Crystal record: LiFeO6Cl (P312)

This crystal was derived from NaFeO6I (P312; itself a constructed crystal) by replacing I by Cl, then replacing Na by Li.

The geometry is from HSE06 (our DFT code, 420 eV cutoff) under symmetry constraints. Values from r2SCAN (our DFT code) follow a separate relaxation.

Computing times, on virtual CPUs of a shared AMD EPYC server
Method | k-points | One run
HSE06 (our DFT code) | 7×7×5 | 70 s on 4 CPUs
r2SCAN (our DFT code) | 7×7×5 | 75 s on 1 CPU
r2SCAN+rVV10 (our DFT code) | 7×7×5 | 47 s on 1 CPU
TM (VASP) | 7×7×5 | not given
PBE0 (our DFT code) | 5×5×4 | 88 s on 2 CPUs
One run is the wall time to compute the 9-atom cell from scratch, at fixed geometry with those k-points, plus any analysis of its bands, orbitals and charges, which differs between methods. Semilocal runs correct the energies, forces and stresses of PBE0 (our DFT code) for a coarse k-mesh, and a single run's time leaves them out.

Bulk LiFeO6Cl was computed with parallel spins. At its relaxed geometry under PBEsol, the lower of two antiparallel starts ends within 15 meV per magnetic atom, so the true order is left open.

Property | Method and value
Band gap (eV) | HSE06 gives 2.76, r2SCAN gives 0.48
Formation energy (eV/atom) | HSE06 gives −0.308, r2SCAN gives −0.484
Spin moment per atom (μB) | HSE06 gives 0.22, r2SCAN gives 0.22
Volume per atom (Å³) | HSE06 gives 9.62, r2SCAN gives 9.64

The machine-learned potential MACE-MPA-0 disagrees on the volume per atom, giving 11.38 Å³. PBE0 typically makes a semiconductor's gap 0.5 eV too wide. The hybrid PBE0 in our DFT code disagrees on the band gap, giving 3.52 eV. PBEsol+DMFT in the program w2dynamics has no result, as its Monte Carlo chains stayed in different states.

At 0 K, HSE06 finds no imaginary vibration at the zone centre, though PBEsol in our DFT code finds it unstable, with imaginary vibration at the zone centre (down to 82i cm⁻¹).

The crystal is trigonal (P312). Its primitive cell in POSCAR format:
LiFeO6Cl
1.0
4.6252 0 0
-2.3126 4.0055 0
0 0 4.6743
O Li Fe Cl
6 1 1 1
Direct
0.3909 0.031 0.7046
0.969 0.3599 0.7046
0.6401 0.6091 0.7046
0.969 0.6091 0.2954
0.6401 0.031 0.2954
0.3909 0.3599 0.2954
0 0 0
0.3333 0.6667 0.5
0.6667 0.3333 0.5